Trigonal Na3Li3Zn2NiO6 from first principles

This crystal was modelled from NaLiZnO2 (P3m1; itself a constructed crystal) by replacing 33.3% of the Zn by Ni in an ordered pattern.

Method
Structure relaxed by r2SCAN in the program VASP. Also run on that structure: PBEsol+SOC (VASP). Relaxed separately: PBEsol (VASP) and the machine-learned potential MACE-MPA-0.

Computing times, on virtual CPUs of a shared Intel Xeon server
Method | k-points | One run
r2SCAN (VASP) | 7×7×6 | not given
PBEsol (VASP) | 7×7×6 | not given
PBEsol+SOC (VASP) | 7×7×6 | not given
r2SCAN+rVV10 (VASP) | 7×7×6 | not given
TASK (VASP) | 7×7×6 | not given
HSE06 (VASP) | 4×4×3 | not given
MACE-MPA-0 | n/a | under 1 s on 1 CPU
PBEsol+DMFT (w2dynamics) | 8×8×6 | 9 min on 8 CPUs
One run is the wall time to compute the 15-atom cell from scratch, at fixed geometry with those k-points, plus any analysis of its bands, orbitals and charges, which differs between methods. DMFT's k-points and times are for primitive cells, which can have fewer atoms, and one run covers its bands and all the iterations of its loop.

The density of states is a broadened average over interpolated bands, and can be 20% or more from the value at the Fermi level itself. The spins were started parallel, and another order may lie lower.

Structure
{"space_group": "P31m (No. 157)", "abc_angstrom": [5.683, 5.683, 5.719], "angles": [90, 90, 120], "sites": [["Li", "3c", 0, 0.3321, 0.6876], ["O", "3c", 0, 0.3335, 0.2837], ["O", "1a", 0, 0, 0.7355], ["O", "2b", 0.3333, 0.6667, 0.7418], ["Na", "3c", 0, 0.664, 0.9999], ["Ni", "1a", 0, 0, 0.3961], ["Zn", "2b", 0.3333, 0.6667, 0.3997]]}

Properties
Formation energy (eV/atom): r2SCAN gives −1.628, PBEsol gives −1.441
Spin moment per atom (μB): r2SCAN gives 0.13, PBEsol gives 0.13, PBEsol+SOC gives 0.13
Volume per atom (Å³): r2SCAN gives 10.66, PBEsol gives 10.75, MACE-MPA-0 gives 11.22
Bulk modulus (GPa): MACE-MPA-0 gives 70
Density of states within 0.4 eV of E_F (states/eV per atom): r2SCAN gives 0.18, PBEsol gives 0.26, PBEsol+SOC gives 0.25

It has no band gap in r2SCAN, and the states at the Fermi level are mainly Ni d. Dynamical mean-field theory (PBEsol+DMFT in w2dynamics; U = 8.9 eV and J = 0.93 eV on Ni d; a static U of 8 eV on O p) describes the paramagnet at 600 K. Such results depend on U and J, and a gap is typically 0.6 eV off. The paramagnet is an insulator, whose states are 55% Ni d just below the gap and 0% just above. It has a gap of about 3.4 eV and unscreened d moments of up to 1.9 μB.

Stability
At 0 K, MACE-MPA-0 finds no imaginary vibration at the zone centre. Its r2SCAN energy of mixing from NaLiZnO2 and NaLiNiO2 in the P3m1 structure is +27 meV/atom.